Relaxed structures from a DFT study of these cases:
- Si in place of one Mo atom in the top plane of the Mo(110) surface
- Si in place of one Mo atom 2.1 Å below the Mo(110) surface
- Si in place of one Mo atom 4.4 Å below the Mo(110) surface

They can include metastable forms, forms that only their symmetry keeps from distorting, and reference structures, such as a clean host or a free molecule. Many lattices were held, and may come from another functional. Learned potentials proposed many of the starting structures, and made any amorphous part.

A slab (47 Mo and 1 Si atoms), relaxed in rev-vdW-DF2 with the first 16 atoms held:
48
Lattice="7.7127 0 0 -2.5709 7.2716 0 0 0 24.6" pbc="T T F"
Mo 0 0 5.5
Mo 2.571 0.909 5.5
Mo 5.142 1.818 5.5
Mo 0 2.727 5.5
Mo 2.571 3.636 5.5
Mo 5.142 4.545 5.5
Mo 0 5.454 5.5
Mo 2.571 6.363 5.5
Mo 3.856 0 7.727
Mo 6.427 0.909 7.727
Mo 1.286 1.818 7.727
Mo 3.856 2.727 7.727
Mo -1.286 3.636 7.727
Mo 1.286 4.545 7.727
Mo 3.856 5.454 7.727
Mo -1.286 6.363 7.727
Mo 2.569 0.91 9.947
Mo 0.002 2.726 9.947
Mo 0 0 9.959
Mo 5.142 1.818 9.966
Mo 2.571 3.636 9.959
Mo 5.141 4.545 9.957
Mo 0 5.454 9.966
Mo 2.572 6.362 9.957
Mo 3.856 0 12.187
Mo 6.429 0.913 12.18
Mo 1.286 1.818 12.204
Mo 3.855 2.722 12.18
Mo -1.285 3.635 12.187
Mo 1.282 4.542 12.18
Mo 3.856 5.454 12.176
Mo -1.282 6.366 12.18
Mo 2.574 0.906 14.43
Mo 5.142 1.818 14.431
Mo -0.003 2.729 14.43
Mo 2.587 3.658 14.437
Mo 5.155 4.536 14.394
Mo 0 5.454 14.431
Mo 2.558 6.372 14.394
Mo 5.126 7.249 14.437
Mo 6.455 0.912 16.529
Mo 3.829 2.724 16.529
Mo 1.292 4.517 16.529
Mo -1.292 6.389 16.529
Mo 1.285 1.818 16.558
Mo 6.402 3.654 16.565
Si 3.856 5.454 16.585
Mo 1.311 7.254 16.565

A slab (47 Mo and 1 Si atoms), relaxed in rev-vdW-DF2 with the first 16 atoms held:
48
Lattice="7.7127 0 0 -2.5709 7.2716 0 0 0 24.6" pbc="T T F"
Mo 0 0 5.5
Mo 2.571 0.909 5.5
Mo 5.142 1.818 5.5
Mo 0 2.727 5.5
Mo 2.571 3.636 5.5
Mo 5.142 4.545 5.5
Mo 0 5.454 5.5
Mo 2.571 6.363 5.5
Mo 3.856 0 7.727
Mo 6.427 0.909 7.727
Mo 1.286 1.818 7.727
Mo 3.856 2.727 7.727
Mo -1.286 3.636 7.727
Mo 1.286 4.545 7.727
Mo 3.856 5.454 7.727
Mo -1.286 6.363 7.727
Mo 7.711 -0.001 9.953
Mo 2.571 0.909 9.954
Mo 5.144 1.818 9.954
Mo 0.001 2.726 9.956
Mo 2.571 3.638 9.953
Mo 5.142 4.545 9.975
Mo 0 5.452 9.953
Mo 2.57 6.364 9.956
Mo 6.427 0.909 12.175
Mo 1.283 1.82 12.172
Mo 3.851 2.718 12.199
Mo 6.426 3.637 12.169
Mo 1.286 4.545 12.175
Mo 3.858 5.453 12.169
Mo -1.279 6.371 12.199
Mo 1.288 7.27 12.172
Si 2.571 0.909 14.389
Mo 5.154 1.831 14.408
Mo 0.009 2.721 14.41
Mo 2.579 3.652 14.408
Mo 5.142 4.545 14.413
Mo -0.008 5.437 14.408
Mo 2.562 6.369 14.41
Mo 5.129 7.258 14.408
Mo 6.427 0.909 16.529
Mo 1.252 1.842 16.516
Mo 3.85 2.717 16.464
Mo 1.286 4.545 16.529
Mo -1.278 6.372 16.464
Mo 1.32 7.248 16.516
Mo 6.411 3.647 16.584
Mo 3.873 5.442 16.584

A slab (47 Mo and 1 Si atoms), relaxed in rev-vdW-DF2 with the first 16 atoms held:
48
Lattice="7.7127 0 0 -2.5709 7.2716 0 0 0 24.6" pbc="T T F"
Mo 0 0 5.5
Mo 2.571 0.909 5.5
Mo 5.142 1.818 5.5
Mo 0 2.727 5.5
Mo 2.571 3.636 5.5
Mo 5.142 4.545 5.5
Mo 0 5.454 5.5
Mo 2.571 6.363 5.5
Mo 3.856 0 7.727
Mo 6.427 0.909 7.727
Mo 1.286 1.818 7.727
Mo 3.856 2.727 7.727
Mo -1.286 3.636 7.727
Mo 1.286 4.545 7.727
Mo 3.856 5.454 7.727
Mo -1.286 6.363 7.727
Mo 2.56 0.917 9.94
Mo -0.004 2.73 9.944
Mo 5.146 4.542 9.944
Mo 2.582 6.355 9.94
Mo 0 0 9.957
Mo 5.13 1.801 9.972
Mo 2.571 3.636 9.957
Mo 0.012 5.471 9.972
Si 3.856 0 12.116
Mo 6.433 0.918 12.164
Mo 1.297 1.81 12.173
Mo 3.863 2.735 12.164
Mo -1.285 3.636 12.165
Mo 1.279 4.537 12.164
Mo 3.845 5.462 12.173
Mo -1.291 6.354 12.164
Mo 0 0 14.402
Mo 2.568 0.911 14.396
Mo 5.13 1.8 14.373
Mo -0.004 2.73 14.401
Mo 2.571 3.636 14.401
Mo 5.146 4.542 14.401
Mo 0.013 5.471 14.373
Mo 2.574 6.361 14.396
Mo 3.855 0.001 16.535
Mo 6.418 0.895 16.52
Mo 1.294 1.812 16.518
Mo 3.843 2.716 16.52
Mo -1.287 3.638 16.478
Mo 1.296 4.558 16.52
Mo 3.845 5.462 16.518
Mo -1.279 6.379 16.52
